Relaxed surfaces of Sc3AsTe (Pnma)

Miller indices refer to the conventional cell with roughly a = 10.7 Å, b = 3.9 Å, c = 10.6 Å. A slab's termination, or an adsorbate's site, needn't be the most stable one. Unless it was free, the lattice is the bulk crystal's, which may come from another functional.

A (112) slab (16 As, 48 Sc and 16 Te atoms), relaxed in r2SCAN:
80
Lattice="11.3457 0 0 -2.7359 12.8919 0 0 0 27.3166" pbc="T T F"
Te -1.211 11.994 7.625
Sc 0.738 6.263 7.92
Sc -1.129 9.114 7.863
Sc 10.182 0.212 8.409
Te 9.326 6.275 8.482
As 8.238 1.967 8.637
As 1.443 8.613 8.682
Sc 1.94 1.598 9.06
Sc 10.479 3.508 9.129
Te 5.035 6.45 9.153
As 1.805 4.243 9.265
Sc 7.221 4.412 9.301
As 6.332 10.75 9.304
Sc 7.32 8.238 9.399
Sc 0.973 11.157 9.484
Sc 3.963 9.39 9.598
Sc 4.375 12.58 9.879
Te 4.466 1.018 10.279
Sc 9.023 10.933 10.369
Sc 2.392 6.597 10.593
Sc -0.579 8.243 10.589
Sc 4.051 3.946 10.858
Te -0.043 0.981 10.963
Sc 8.715 2.323 11.354
Sc 9.165 5.458 11.755
Sc 0.803 3.722 11.857
As 6.696 4.054 11.855
As 0.014 10.572 11.912
Sc 5.786 6.6 12.093
Te 8.17 8.27 12.086
Sc 6.012 10.342 12.083
Sc 2.372 0.319 12.401
As 0.385 6.366 12.403
Te 3.667 8.617 12.357
Sc 2.642 11.391 12.395
As 5.004 12.87 12.49
Sc 5.721 1.715 12.899
Te 3.117 2.961 13.463
Sc 10.284 0.264 13.609
Sc 1.007 8.651 13.616
Sc 2.831 5.901 13.708
Sc -1.973 10.406 13.701
Te 9.999 3.204 13.853
Sc 7.395 4.451 14.417
As 5.376 6.187 14.827
Sc -0.602 5.846 14.915
Sc 7.738 7.666 14.921
As -1.35 12.692 14.913
Te 6.713 10.44 14.959
Sc 4.368 8.715 15.234
Te 2.21 10.787 15.23
Sc 4.594 12.457 15.224
As -0.979 8.485 15.405
As 6.419 2.112 15.462
Sc 0.967 2.443 15.459
Sc 3.951 0.707 15.561
Sc 4.401 3.843 15.963
Te 1.814 5.184 16.353
Sc 9.065 2.219 16.458
Sc -0.387 10.814 16.727
Sc 7.988 12.46 16.723
Sc 1.357 8.124 16.948
Te 8.65 5.147 17.038
Sc 6.005 6.477 17.438
Sc 6.417 9.667 17.719
Sc 9.407 7.9 17.832
Sc 3.06 10.819 17.917
Sc 5.895 1.753 18.016
As 4.048 8.307 18.013
As -0.035 1.922 18.051
Sc 2.637 2.657 18.188
Te 5.345 12.607 18.164
Sc -0.169 4.567 18.256
As 8.937 10.444 18.635
As 4.878 4.198 18.68
Te 1.054 12.782 18.835
Sc 2.934 5.953 18.908
Sc -1.704 12.795 19.397
Sc 0.163 9.943 19.454
Te 0.245 7.063 19.691

A (212) slab (16 As, 48 Sc and 16 Te atoms), relaxed in r2SCAN:
80
Lattice="13.179 0 0 4.7106 12.3732 0 0 0 26.1846" pbc="T T F"
As 5.151 0.967 7.532
Sc 2.61 0.893 8.156
Te 8.024 3.785 8.543
As 12.972 6.104 8.579
Sc 6.422 9.729 8.585
Te 16.739 10.12 8.557
Sc 15.11 7.64 8.698
Sc 9.568 10.995 8.652
Sc 4.843 3.285 8.867
Te 8.971 8.112 8.92
Sc 10.347 5.526 9.127
Te 13.163 1.865 9.167
As 3.991 5.886 9.197
Sc 7.25 1.034 9.258
Sc 1.758 4.239 9.397
Sc 6.684 6.29 9.376
Sc 11.934 8.416 9.628
Sc 10.156 2.046 9.927
Sc 14.346 10.926 10.061
As 7.548 11.64 10.26
As 11.679 11.003 10.45
Sc 4.875 11.652 10.759
Sc 4.339 8.201 10.891
Sc 12.727 5.992 11.338
Sc 2.567 1.781 11.398
Te 5.531 2.163 11.426
As 10.619 4.287 11.447
Te 14.532 8.337 11.432
Sc 7.317 9.228 11.44
Sc 7.927 3.867 11.588
Sc 4.305 4.807 11.793
Sc 9.714 6.891 12.041
Sc 9.621 11.725 12.042
Te 10.911 0.237 12.081
Sc 12.697 2.61 12.051
As 14.8 4.315 12.081
Te 6.752 6.443 12.181
Sc 7.971 0.483 12.421
Sc 12.06 9.388 12.71
As 5.191 10.017 12.908
As 9.39 9.37 13.277
Sc 15.701 9.999 13.475
Sc 15.079 6.532 13.764
Te 3.119 0.572 14.004
Sc 0.157 0.123 14.143
As 8.25 2.7 14.104
Sc 10.353 4.404 14.133
Te 12.138 6.778 14.104
Sc 4.96 7.663 14.142
Sc 5.566 2.207 14.391
Sc 1.944 3.147 14.597
As 12.431 2.728 14.737
Sc 7.264 10.159 14.745
Sc 10.323 1.022 14.847
Te 4.34 4.851 14.758
Sc 7.304 5.233 14.786
Te 13.228 11.051 14.752
Sc 10.242 11.186 15.294
Sc 9.707 7.735 15.425
As 16.082 8.385 15.734
As 7.033 7.748 15.924
Sc 13.414 8.461 16.124
Sc 12.894 4.968 16.257
Sc 15.826 10.972 16.557
Sc 3.187 0.725 16.809
Sc 8.113 2.775 16.788
Sc 2.621 5.98 16.927
As 5.88 1.128 16.988
Te 9.887 5.15 17.017
Sc 12.702 1.488 17.058
Sc 5.027 3.729 17.318
Te 5.611 11.276 17.264
Sc 5.013 8.393 17.532
Sc 12.65 11.748 17.486
As 10.078 0.91 17.605
Te 1.847 3.229 17.641
Te 11.022 9.267 17.627
Sc 8.16 9.659 17.599
Sc 7.26 6.122 18.028
As 4.72 6.047 18.652

A (001) slab (4 As, 12 Sc and 4 Te atoms), relaxed in r2SCAN:
20
Lattice="3.9396 0 0 0 10.6398 0 0 0 25.5593" pbc="T T F"
Te 0.985 1.995 7.486
Sc 2.955 3.989 8.255
Sc 2.955 0.559 9.145
As 0.985 5.476 9.314
Sc 0.985 8.184 9.807
Sc 0.985 2.947 10.533
As 0.985 0.189 10.953
Sc 2.955 5.799 11.174
Sc 2.955 9.389 12.055
Te 2.955 3.326 12.762
Te 0.985 7.314 12.797
Sc 0.985 1.25 13.504
Sc 0.985 4.841 14.386
As 2.955 10.451 14.606
Sc 2.955 7.693 15.026
Sc 2.955 2.455 15.752
As 2.955 5.164 16.245
Sc 0.985 10.081 16.414
Sc 0.985 6.651 17.304
Te 2.955 8.645 18.073

A (201) slab (12 As, 36 Sc and 12 Te atoms), relaxed in r2SCAN:
60
Lattice="3.9396 0 0 0 23.6563 0 0 0 28.6361" pbc="T T F"
Te 0.985 12.889 7.669
Sc 2.955 20.451 7.866
As 0.985 9.039 7.963
Sc 2.955 7.403 8.55
Sc 2.955 10.825 8.519
As 0.985 22.03 8.543
Sc 2.955 14.728 8.636
Sc 0.985 1.14 8.702
Te 2.955 17.754 8.817
Sc 2.955 3.674 8.905
Te 0.985 5.63 9.909
Sc 0.985 19.745 10.314
Sc 2.955 22.417 10.329
As 2.955 1.501 10.534
Sc 0.985 16.424 10.602
Sc 0.985 8.772 10.719
Sc 0.985 12.975 10.68
Te 2.955 10.879 11.433
As 2.955 14.735 11.363
Sc 0.985 3.152 11.555
Sc 2.955 6.207 12.084
Te 0.985 22.129 12.502
As 0.985 18.229 12.67
Sc 2.955 0.614 13.156
Sc 2.955 20.037 13.235
As 0.985 7.743 13.267
Sc 2.955 16.556 13.433
Sc 0.985 10.56 13.605
Sc 2.955 13.182 13.643
Te 2.955 3.765 13.695
Te 0.985 14.971 14.941
Sc 0.985 5.554 14.993
Sc 2.955 8.175 15.031
Sc 0.985 2.179 15.203
As 2.955 10.992 15.369
Sc 0.985 22.355 15.401
Sc 0.985 18.121 15.48
As 2.955 0.507 15.966
Te 2.955 20.262 16.134
Sc 0.985 12.529 16.552
Sc 2.955 15.584 17.082
Te 0.985 7.857 17.203
As 0.985 4 17.273
Sc 2.955 9.963 17.917
Sc 2.955 2.312 18.034
Sc 2.955 5.76 17.956
As 0.985 17.234 18.102
Sc 0.985 19.975 18.307
Sc 2.955 22.647 18.322
Te 2.955 13.106 18.727
Sc 0.985 15.062 19.731
Te 0.985 0.982 19.819
Sc 2.955 17.595 19.934
Sc 0.985 4.007 20
Sc 0.985 7.911 20.117
Sc 0.985 11.332 20.086
As 2.955 20.362 20.093
As 2.955 9.696 20.673
Sc 0.985 21.941 20.77
Te 2.955 5.846 20.967

A (013) slab (16 As, 48 Sc and 16 Te atoms), relaxed in r2SCAN:
80
Lattice="10.6398 0 0 0 15.852 0 0 0 24.0183" pbc="T T F"
Te 1.929 5.15 7.255
Te 3.391 13.076 7.255
As 5.306 2.264 7.462
As 0.014 10.19 7.462
Sc 0.551 7.644 7.858
Sc 4.769 15.57 7.858
Sc 2.593 2.334 8.013
Sc 6.563 4.517 7.969
Sc 2.727 10.26 8.013
Sc 9.397 12.443 7.969
Sc 3.938 7.125 8.21
Sc 1.382 15.051 8.21
As 10.584 1.427 8.445
As 5.376 9.353 8.445
Sc 7.767 1.738 8.527
Te 8.582 6.643 8.547
Sc 8.193 9.664 8.527
Te 7.378 14.569 8.547
Sc 10.181 4.119 8.67
Sc 5.778 12.045 8.67
As 5.104 5.366 10.052
As 0.216 13.292 10.052
Te 3.282 0.103 10.219
Sc 4.876 2.618 10.237
Te 2.038 8.029 10.219
Sc 0.444 10.544 10.237
Sc 2.354 5.046 10.321
Sc 2.966 12.972 10.321
Sc 6.512 7.631 10.469
Sc 9.447 15.557 10.469
Sc 1.214 2.114 10.829
Sc 4.106 10.04 10.829
Sc 7.657 4.525 10.911
Sc 8.303 12.451 10.911
Sc 10.139 7.035 11.212
Sc 5.821 14.961 11.212
As 10.447 4.361 11.327
As 5.513 12.287 11.327
Te 7.366 1.59 11.363
Te 8.594 9.516 11.363
As 0.193 0.348 12.692
Te 3.274 3.118 12.655
As 5.127 8.274 12.692
Te 2.046 11.045 12.655
Sc 4.819 5.599 12.806
Sc 0.501 13.525 12.806
Sc 2.983 0.184 13.108
Sc 2.337 8.11 13.108
Sc 9.426 2.594 13.189
Sc 6.534 10.52 13.189
Sc 1.193 5.004 13.549
Sc 4.127 12.93 13.549
Sc 7.674 7.589 13.697
Sc 8.286 15.515 13.697
Sc 5.763 2.091 13.781
Te 7.358 4.605 13.799
Sc 10.196 10.017 13.781
Te 8.602 12.531 13.799
As 10.424 7.269 13.967
As 5.536 15.195 13.967
Sc 0.458 0.59 15.348
Sc 4.862 8.516 15.348
Sc 2.873 2.97 15.491
Te 3.262 5.991 15.471
Sc 2.447 10.896 15.491
Te 2.058 13.917 15.471
As 0.056 3.282 15.573
As 5.264 11.208 15.573
Sc 9.258 5.51 15.808
Sc 6.702 13.436 15.808
Sc 4.077 0.191 16.05
Sc 8.047 2.375 16.005
Sc 1.243 8.118 16.05
Sc 7.913 10.301 16.005
Sc 5.871 4.99 16.16
Sc 10.089 12.916 16.16
As 5.334 2.444 16.557
As 10.626 10.37 16.557
Te 7.248 7.484 16.764
Te 8.711 15.41 16.764

A (100) slab (4 As, 12 Sc and 4 Te atoms), relaxed in r2SCAN:
20
Lattice="3.9396 0 0 0 10.5643 0 0 0 25.031" pbc="T T F"
Sc 2.955 8.424 7.682
Te 0.985 0 7.777
Sc 0.985 5.97 8.551
Sc 2.955 1.505 9.388
As 0.985 3.416 9.663
As 2.955 7.12 10.048
Sc 0.985 9.008 10.327
Sc 2.955 4.565 11.055
Te 2.955 0.023 11.894
Sc 0.985 2.227 12.218
Sc 2.955 7.509 12.813
Te 0.985 5.306 13.137
Sc 0.985 9.847 13.976
Sc 2.955 3.726 14.704
As 0.985 1.838 14.983
As 2.955 8.698 15.368
Sc 0.985 6.788 15.643
Sc 2.955 0.687 16.48
Sc 0.985 3.142 17.349
Te 2.955 5.283 17.254

A (301) slab (16 As, 48 Sc and 16 Te atoms), relaxed in r2SCAN:
80
Lattice="3.9396 0 0 0 33.4311 0 0 0 28.2788" pbc="T T F"
Sc 2.955 31.689 7.868
Sc 2.955 5.265 7.991
Sc 0.985 18.192 7.977
Sc 0.985 2.713 8.08
As 0.985 33.361 8.306
As 2.955 16.541 8.52
Te 0.985 7.38 8.623
Sc 0.985 14.722 8.632
Te 0.985 24.076 8.764
Te 2.955 12.493 8.979
Sc 0.985 10.288 9.053
Te 2.955 29.127 9.168
Sc 2.955 26.063 9.443
As 0.985 20.29 9.638
As 2.955 3.302 9.854
Sc 2.955 22.173 9.93
Sc 2.955 0.557 10.022
Sc 0.985 31.326 10.373
Sc 2.955 18.688 10.506
Sc 0.985 5.067 10.629
Sc 2.955 8.156 10.719
Sc 0.985 28.057 11.121
Sc 2.955 15.35 11.177
Sc 0.985 12.72 11.338
As 0.985 9.878 11.634
Sc 0.985 24.645 11.722
As 2.955 26.504 12.133
Te 0.985 0.583 12.216
Te 0.985 17.313 12.238
Sc 0.985 20.495 12.407
Sc 2.955 2.8 12.573
Te 2.955 6.01 12.654
Te 2.955 22.683 12.788
As 0.985 30.164 12.91
As 2.955 13.341 13.109
Sc 2.955 32.043 13.23
Sc 2.955 10.592 13.304
Sc 0.985 7.992 13.673
Sc 2.955 28.625 13.906
Sc 0.985 15.031 14.048
Sc 2.955 18.256 14.23
Sc 0.985 4.662 14.372
Sc 2.955 25.296 14.606
Sc 0.985 1.245 15.049
Sc 0.985 22.696 14.974
As 0.985 19.946 15.17
As 2.955 3.123 15.369
Te 0.985 10.604 15.491
Te 0.985 27.278 15.624
Sc 0.985 30.488 15.705
Sc 2.955 12.792 15.872
Te 2.955 15.975 16.04
As 0.985 6.783 16.146
Te 2.955 32.704 16.063
Sc 2.955 8.642 16.557
As 2.955 23.409 16.645
Sc 2.955 20.568 16.941
Sc 0.985 17.938 17.102
Sc 2.955 5.23 17.158
Sc 0.985 25.132 17.559
Sc 2.955 28.22 17.65
Sc 0.985 14.599 17.772
Sc 2.955 1.961 17.906
Sc 0.985 11.114 18.349
Sc 0.985 32.73 18.257
As 0.985 29.985 18.425
As 2.955 12.998 18.64
Sc 0.985 7.224 18.836
Te 0.985 4.161 19.11
Sc 2.955 22.999 19.226
Te 0.985 20.794 19.299
Te 2.955 9.211 19.515
Sc 2.955 18.565 19.647
Te 2.955 25.908 19.656
As 0.985 16.747 19.759
As 2.955 33.357 19.973
Sc 2.955 30.574 20.199
Sc 2.955 15.095 20.301
Sc 0.985 28.023 20.288
Sc 0.985 1.599 20.411

A (101) slab (8 As, 24 Sc and 8 Te atoms), relaxed in r2SCAN:
40
Lattice="3.9396 0 0 0 14.9936 0 0 0 29.6926" pbc="T T F"
Sc 0.985 11.513 7.545
Sc 2.955 8.986 8.204
Te 2.955 13.525 8.534
Te 2.955 6.138 8.658
Sc 0.985 0.678 9.085
Sc 0.985 4.162 9.676
As 0.985 9.957 9.72
As 2.955 2.304 9.834
Sc 0.985 7.338 10.649
Sc 0.985 12.584 10.655
Sc 2.955 9.834 11.529
Sc 2.955 0.017 11.607
As 0.985 5.114 12.265
Sc 2.955 3.292 12.418
As 2.955 12.382 12.527
Te 0.985 1.323 13.399
Sc 2.955 6.644 13.411
Te 0.985 8.862 13.477
Sc 0.985 13.483 14.085
Sc 2.955 10.692 14.779
Sc 0.985 4.088 14.913
Sc 2.955 1.297 15.608
Te 2.955 5.918 16.216
Sc 0.985 8.136 16.282
Te 2.955 13.457 16.293
As 0.985 2.398 17.166
Sc 0.985 11.488 17.275
As 2.955 9.666 17.428
Sc 0.985 14.763 18.086
Sc 0.985 4.946 18.163
Sc 2.955 2.196 19.037
Sc 2.955 7.442 19.044
As 0.985 12.476 19.859
As 2.955 4.823 19.973
Sc 2.955 10.618 20.017
Sc 2.955 14.102 20.607
Te 0.985 8.642 21.035
Te 0.985 1.255 21.159
Sc 0.985 5.794 21.488
Sc 2.955 3.267 22.148

A (401) slab (16 As, 48 Sc and 16 Te atoms), relaxed in r2SCAN with the first 32 atoms held:
80
Lattice="3.9396 0 0 0 43.576 0 0 0 26.8693" pbc="T T F"
Sc 0.985 39.29 11.561
Sc 2.955 29.824 11.681
Te 0.985 1.77 12.231
As 2.955 14.567 12.245
Te 2.955 7.194 12.324
Sc 2.955 3.992 12.416
Sc 0.985 35.905 12.445
Sc 2.955 11.787 12.626
Sc 2.955 26.544 12.609
As 2.955 37.8 12.609
Sc 2.955 19.469 12.824
Sc 0.985 16.314 12.998
Sc 0.985 9.238 13.213
Sc 0.985 23.995 13.196
As 0.985 41.558 13.213
Sc 0.985 31.79 13.405
Sc 2.955 43.453 13.377
Te 0.985 28.588 13.498
As 0.985 21.215 13.577
Te 2.955 34.012 13.59
Sc 0.985 5.959 14.141
Sc 2.955 40.068 14.26
Te 0.985 12.015 14.811
As 2.955 24.811 14.824
Te 2.955 17.438 14.903
Sc 0.985 2.574 15.024
Sc 2.955 14.236 14.996
As 2.955 4.469 15.188
Sc 2.955 22.032 15.205
Sc 2.955 36.789 15.188
Sc 2.955 29.713 15.403
Sc 0.985 26.558 15.577
Sc 2.955 6.147 7.705
Sc 0.985 3.565 7.944
Sc 2.955 42.689 8.06
Te 0.985 8.199 8.32
As 0.985 0.815 8.379
Sc 0.985 29.127 9.191
Te 0.985 35.12 9.539
Te 2.955 40.229 9.539
As 2.955 4.297 9.667
As 2.955 27.531 9.874
Sc 2.955 1.566 10.042
Sc 2.955 37.179 10.001
Sc 0.985 25.737 10.165
Sc 2.955 9.246 10.259
Sc 2.955 16.361 10.254
Sc 0.985 6.058 10.405
Sc 0.985 13.799 10.538
Sc 0.985 42.501 10.577
As 0.985 31.355 10.662
Te 0.985 18.481 10.809
Te 2.955 23.623 10.843
Sc 2.955 33.256 10.794
As 0.985 11.025 11
Sc 0.985 21.429 10.984
Sc 0.985 19.481 15.748
As 0.985 8.174 15.765
Sc 0.985 34.198 15.777
Sc 0.985 42.177 15.821
Sc 2.955 10.079 15.956
As 0.985 31.482 16.14
Te 2.955 0.673 16.261
Te 0.985 39.11 16.263
Sc 0.985 16.205 16.731
Sc 2.955 6.685 16.918
Sc 2.955 24.595 17.415
As 2.955 34.954 17.439
Sc 0.985 12.787 17.596
Te 0.985 22.408 17.558
Te 2.955 27.535 17.59
As 2.955 14.687 17.739
Sc 0.985 36.656 17.736
Sc 2.955 32.191 17.871
Sc 0.985 29.657 18.12
Sc 2.955 20.293 18.211
Sc 0.985 8.86 18.368
As 0.985 18.503 18.509
Te 2.955 10.957 18.822
Sc 2.955 16.915 19.213

A (302) slab (16 As, 48 Sc and 16 Te atoms), relaxed in r2SCAN:
80
Lattice="3.9396 0 0 0 38.174 0 0 0 28.7201" pbc="T T F"
Sc 2.955 33.837 7.891
Te 2.955 31.1 8.533
As 0.985 35.271 8.79
Sc 0.985 21.503 9.348
Sc 0.985 37.98 9.282
As 0.985 7.697 9.455
Te 0.985 11.576 9.61
Sc 2.955 2.283 9.796
Sc 2.955 6.004 9.859
Te 2.955 23.662 9.938
Sc 0.985 29.402 9.96
Sc 0.985 25.872 10.08
Sc 2.955 9.415 10.177
Sc 0.985 32.757 10.223
Sc 2.955 19.133 10.476
As 2.955 27.617 10.489
Sc 2.955 35.421 10.615
Sc 2.955 13.304 10.791
Te 0.985 4.097 11.019
As 2.955 38.099 11.15
Te 2.955 16.342 11.391
As 0.985 20.409 11.768
Sc 0.985 7.087 12.165
Sc 0.985 23.172 12.226
As 0.985 30.892 12.277
Sc 0.985 1.441 12.359
Sc 0.985 11.306 12.606
Sc 2.955 25.75 12.708
Te 0.985 34.83 12.722
Sc 2.955 29.127 12.809
Sc 0.985 14.741 12.927
Te 2.955 9.127 13.073
Sc 2.955 32.623 13.102
Sc 0.985 18.019 13.169
Sc 2.955 4.407 13.253
As 2.955 12.97 13.493
Sc 2.955 20.629 13.558
Sc 2.955 36.897 13.649
As 2.955 23.353 14.09
Te 0.985 27.393 14.174
Te 2.955 1.759 14.546
As 0.985 5.799 14.63
Sc 0.985 30.429 15.071
Sc 0.985 8.522 15.162
As 0.985 16.182 15.227
Sc 0.985 24.745 15.467
Sc 2.955 11.132 15.551
Te 0.985 20.025 15.647
Sc 0.985 34.703 15.618
Sc 2.955 14.411 15.793
Sc 0.985 0.024 15.911
Sc 0.985 3.401 16.012
Te 2.955 32.496 15.998
Sc 2.955 17.846 16.114
Sc 2.955 27.711 16.361
As 2.955 36.434 16.444
Sc 2.955 5.98 16.494
Sc 2.955 22.065 16.555
As 2.955 8.742 16.952
Te 0.985 12.81 17.329
As 0.985 29.227 17.57
Te 2.955 25.055 17.701
Sc 0.985 15.848 17.929
Sc 0.985 31.905 18.105
As 0.985 1.535 18.231
Sc 0.985 10.019 18.245
Sc 0.985 19.737 18.543
Sc 2.955 34.568 18.497
Sc 2.955 3.28 18.64
Te 0.985 5.489 18.782
Sc 2.955 37.924 18.76
Sc 0.985 23.148 18.861
Sc 0.985 26.869 18.924
Te 2.955 17.576 19.11
As 2.955 21.455 19.265
Sc 2.955 7.649 19.372
Sc 2.955 29.345 19.439
As 2.955 32.054 19.93
Te 0.985 36.226 20.188
Sc 0.985 33.489 20.829

A (011) slab (12 As, 36 Sc and 12 Te atoms), relaxed in r2SCAN:
60
Lattice="10.6398 0 0 0 11.2749 0 0 0 25.1824" pbc="T T F"
Sc 0.673 3.14 7.637
Sc 4.646 8.777 7.637
Sc 3.949 2.338 7.788
Sc 1.371 7.975 7.788
Te 8.733 1.857 7.868
Te 7.227 7.495 7.868
As 0.137 5.583 8.517
As 5.183 11.22 8.517
Sc 2.873 5.185 8.898
Sc 2.447 10.823 8.898
As 5.449 4.124 9.075
Sc 8.216 4.59 9.074
As 10.511 9.762 9.075
Sc 7.743 10.228 9.074
Sc 6.589 1.761 9.971
Te 2.024 2.289 9.966
Sc 9.371 7.398 9.971
Te 3.296 7.926 9.966
Sc 10.136 0.929 10.358
Sc 5.824 6.567 10.358
Sc 0.497 4.55 11.118
Sc 4.822 10.188 11.118
Sc 4.102 3.743 11.426
Sc 1.218 9.381 11.426
Te 8.633 3.133 11.621
Te 7.326 8.771 11.621
As 5.172 1.341 12.286
As 0.148 6.978 12.286
Sc 2.411 0.988 12.548
Sc 2.909 6.625 12.548
Sc 7.731 0.257 12.635
Sc 8.229 5.895 12.635
As 5.468 5.542 12.896
As 10.492 11.179 12.896
Te 2.006 3.749 13.561
Te 3.313 9.387 13.561
Sc 6.538 3.139 13.756
Sc 9.422 8.777 13.756
Sc 10.142 2.332 14.064
Sc 5.817 7.97 14.064
Sc 4.816 0.316 14.825
Sc 0.504 5.953 14.825
Te 8.616 4.594 15.217
Sc 4.051 5.122 15.211
Te 7.344 10.231 15.217
Sc 1.269 10.759 15.211
Sc 2.423 2.292 16.108
As 5.191 2.758 16.108
Sc 2.897 7.93 16.108
As 0.129 8.396 16.108
Sc 7.767 1.697 16.284
Sc 8.193 7.335 16.284
As 10.503 1.3 16.666
As 5.456 6.937 16.666
Te 1.907 5.025 17.314
Te 3.413 10.663 17.314
Sc 6.691 4.545 17.394
Sc 9.269 10.182 17.394
Sc 9.966 3.743 17.545
Sc 5.993 9.38 17.545

A (301) slab (16 As, 48 Sc and 16 Te atoms), relaxed in r2SCAN with the first 42 atoms held:
80
Lattice="3.9396 0 0 0 33.4311 0 0 0 30.2352" pbc="T T F"
Sc 2.955 12.049 11.808
As 2.955 26.782 11.813
Sc 2.955 23.981 11.978
Sc 2.955 8.606 12.428
Sc 0.985 21.395 12.367
Sc 0.985 28.465 12.699
Sc 2.955 31.624 12.769
Sc 0.985 18.053 13.039
Sc 2.955 5.264 13.1
Sc 0.985 2.678 13.489
Sc 0.985 14.61 13.659
As 0.985 33.308 13.654
As 2.955 16.487 13.968
Te 0.985 7.234 14.144
Te 0.985 24.039 14.174
Sc 0.985 10.433 14.299
Sc 2.955 26.24 14.53
Te 2.955 12.634 14.655
Te 2.955 29.44 14.685
As 0.985 20.187 14.861
As 2.955 3.366 15.175
Sc 2.955 22.064 15.171
Sc 2.955 0.565 15.34
Sc 0.985 31.41 15.729
Sc 2.955 18.621 15.79
Sc 0.985 5.049 16.061
Sc 2.955 8.208 16.131
Sc 0.985 28.068 16.401
Sc 2.955 15.279 16.462
Sc 0.985 12.692 16.851
As 0.985 9.892 17.016
Sc 0.985 24.625 17.021
As 2.955 26.502 17.331
Te 0.985 0.623 17.537
Te 0.985 17.249 17.506
Sc 0.985 20.448 17.661
Sc 2.955 2.824 17.893
Te 2.955 6.024 18.047
Te 2.955 22.649 18.017
As 0.985 30.202 18.223
As 2.955 13.381 18.537
Sc 2.955 32.079 18.533
Te 0.985 4.065 7.38
Sc 2.955 6.119 7.976
As 0.985 0.278 8.201
Sc 2.955 2.126 8.447
Sc 2.955 32.197 9.064
Sc 0.985 8.136 9.592
Sc 2.955 21.693 9.824
Sc 2.955 28.664 9.883
Sc 0.985 26.128 10.072
Sc 0.985 4.693 10.301
As 0.985 23.359 10.265
As 2.955 6.55 10.636
Te 0.985 14.032 10.722
Te 0.985 30.686 10.721
Sc 0.985 0.461 10.968
Te 2.955 19.141 11.106
Te 2.955 2.68 11.3
Sc 2.955 16.059 11.31
As 0.985 10.167 11.489
Sc 2.955 10.588 18.754
Sc 0.985 8.029 18.968
Sc 2.955 28.614 19.17
Sc 0.985 15.066 19.423
Sc 2.955 18.235 19.51
Sc 0.985 4.528 19.767
Sc 2.955 25.34 19.874
Sc 0.985 22.679 20.213
Sc 0.985 1.15 20.395
As 0.985 19.933 20.375
As 2.955 3.01 20.645
Sc 0.985 30.6 20.885
Te 0.985 27.531 21.105
Te 2.955 15.947 21.44
Te 2.955 32.609 21.486
As 2.955 23.301 21.932
Sc 0.985 17.946 22.199
Sc 2.955 20.531 22.152
Sc 0.985 24.966 22.386
